Orthorhombic Au3In2Bi from first principles

The starting structure is a guess, made by putting other elements into another crystal's structure, and relaxing or resizing it with learned potentials.

The geometry is from PBEsol (our DFT code, 420 eV cutoff) under symmetry constraints. Single-point runs followed with the hybrid HSE06 (our DFT code). Values from the machine-learned potential SevenNet-l3i5 follow a separate relaxation.

Computing times, on virtual CPUs of a shared AMD EPYC server
Method | k-points | One run
PBEsol (our DFT code) | 5×5×6 | 81 s on 1 CPU
r2SCAN (GPAW) | 5×5×6 | not given
HSE06 (our DFT code) | 5×5×6 | 66 s on 8 CPUs
SevenNet-l3i5 | n/a | under 1 s on 1 CPU
One run is the wall time to compute the 12-atom cell from scratch, at fixed geometry with those k-points, plus any analysis of its bands, orbitals and charges, which differs between methods.

PBEsol: This metal's shear constants change too much with the k-mesh or smearing to give. HSE06 tends to make a metal's bands too wide and its moments too large, so a GGA is often nearer to measurement. The density of states is a broadened average over interpolated bands, and can be 20% or more from the value at the Fermi level itself.

Property | PBEsol | HSE06 | SevenNet-l3i5
Formation energy (eV/atom) | −0.170 | n/a | −0.203
Volume per atom (Å³) | 22.97 | n/a | 24.24
Bulk modulus (GPa) | 86 | n/a | 71
Density of states within 0.4 eV of E_F (states/eV per atom) | 0.38 | 0.33 | n/a
Highest phonon at Γ (cm⁻¹) | 169 | n/a | 133

It has no band gap in PBEsol. It has none in HSE06 either.

At 0 K, PBEsol finds no imaginary vibration at the zone centre.

The crystal is orthorhombic (Cmcm). Its primitive cell in POSCAR format:
Au3In2Bi
1.0
6.4794 -3.8338 0
6.4794 3.8338 0
0 0 5.5488
In Au Bi
4 6 2
Direct
0.9862 0.3382 0.25
0.0138 0.6618 0.75
0.3382 0.9862 0.75
0.6618 0.0138 0.25
0 0 0
0 0 0.5
0.3209 0.3209 0
0.6791 0.6791 0
0.6791 0.6791 0.5
0.3209 0.3209 0.5
0.3359 0.6641 0.25
0.6641 0.3359 0.75